Relaxed crystal structures

TlSbO4 (P21/c), relaxed in r2SCAN:
{"group": "P2_1/c", "cell": {"a": 5.904, "b": 4.935, "c": 5.672, "beta": 109.88}, "sites": [["Tl", "2a", 0, 0, 0], ["Sb", "2d", 0.5, 0, 0.5], ["O", "4e", 0.174, 0.1526, 0.3778], ["O", "4e", 0.3769, 0.7188, 0.6829]]}

InSbO4 (I41md), relaxed in r2SCAN:
{"group": "I4_1md", "cell": {"a": 6.745, "c": 6.471}, "sites": [["In", "4a", 0, 0, 0], ["Sb", "4a", 0, 0, 0.5135], ["O", "8b", 0, 0.3075, 0.9856], ["O", "8b", 0, 0.3072, 0.5236]]}

TlTiSbO6 (P312), relaxed in r2SCAN:
{"group": "P312", "cell": {"a": 5.209, "c": 4.699}, "sites": [["Tl", "1a", 0, 0, 0], ["Ti", "1d", "1/3", "2/3", 0.5], ["Sb", "1f", "2/3", "1/3", 0.5], ["O", "6l", 0.3619, 0.9974, 0.2746]]}

TlPbSbO6 (P312), relaxed in r2SCAN:
{"group": "P312", "cell": {"a": 5.458, "c": 4.676}, "sites": [["Tl", "1a", 0, 0, 0], ["Pb", "1d", "1/3", "2/3", 0.5], ["Sb", "1f", "2/3", "1/3", 0.5], ["O", "6l", 0.3655, 0.0228, 0.2649]]}

TlSnSbO6 (P312), relaxed in r2SCAN:
{"group": "P312", "cell": {"a": 5.332, "c": 4.694}, "sites": [["Tl", "1a", 0, 0, 0], ["Sn", "1d", "1/3", "2/3", 0.5], ["Sb", "1f", "2/3", "1/3", 0.5], ["O", "6l", 0.3636, 0.0097, 0.2698]]}

TlSbO4 (C2/c), relaxed in r2SCAN:
{"group": "C2/c", "cell": {"a": 11.708, "b": 4.969, "c": 5.55, "beta": 95.07}, "sites": [["Tl", "4e", 0, 0.2802, 0.25], ["Sb", "4c", 0.25, 0.25, 0], ["O", "8f", 0.2027, -0.0754, 0.798], ["O", "8f", 0.0867, 0.3431, 0.9437]]}

BiCdSbO6 (P312), relaxed in r2SCAN:
{"group": "P312", "cell": {"a": 5.401, "c": 4.803}, "sites": [["Cd", "1a", 0, 0, 0], ["Bi", "1d", "1/3", "2/3", 0.5], ["Sb", "1f", "2/3", "1/3", 0.5], ["O", "6l", 0.3686, 0.0149, 0.2702]]}

TlSbO4 (P2/c), relaxed in r2SCAN:
{"group": "P2/c", "cell": {"a": 4.986, "b": 5.946, "c": 5.273, "beta": 95.97}, "sites": [["Tl", "2f", 0.5, 0.6828, 0.25], ["Sb", "2e", 0, 0.1536, 0.25], ["O", "4g", 0.2128, 0.9068, 0.4519], ["O", "4g", 0.2513, 0.3764, 0.4022]]}

GaSbO4 (P21/c), relaxed in r2SCAN:
{"group": "P2_1/c", "cell": {"a": 5.514, "b": 4.626, "c": 5.552, "beta": 113.6}, "sites": [["Ga", "2a", 0, 0, 0], ["Sb", "2d", 0.5, 0, 0.5], ["O", "4e", 0.1561, 0.193, 0.3457], ["O", "4e", 0.3465, 0.6982, 0.6528]]}
